Relaxed crystal structures

Mg2Ge3O8 (P63mc), relaxed in r2SCAN+U:
{"group": "P6_3mc", "cell": {"a": 5.749, "c": 9.318}, "sites": [["Mg", "2b", "1/3", "2/3", 0], ["Mg", "2b", "1/3", "2/3", 0.3907], ["Ge", "6c", 0.1629, 0.8371, 0.6734], ["O", "2a", 0, 0, 0.0636], ["O", "2b", "1/3", "2/3", 0.7846], ["O", "6c", 0.1608, 0.8392, 0.2735], ["O", "6c", 0.4805, 0.5195, 0.5582]]}

Zn2Ge3O8 (P63mc), relaxed in r2SCAN+U:
{"group": "P6_3mc", "cell": {"a": 5.761, "c": 9.308}, "sites": [["Zn", "2b", "1/3", "2/3", 0], ["Zn", "2b", "1/3", "2/3", 0.3827], ["Ge", "6c", 0.1627, 0.8373, 0.6724], ["O", "2a", 0, 0, 0.063], ["O", "2b", "1/3", "2/3", 0.7828], ["O", "6c", 0.1591, 0.8409, 0.2732], ["O", "6c", 0.481, 0.519, 0.5579]]}
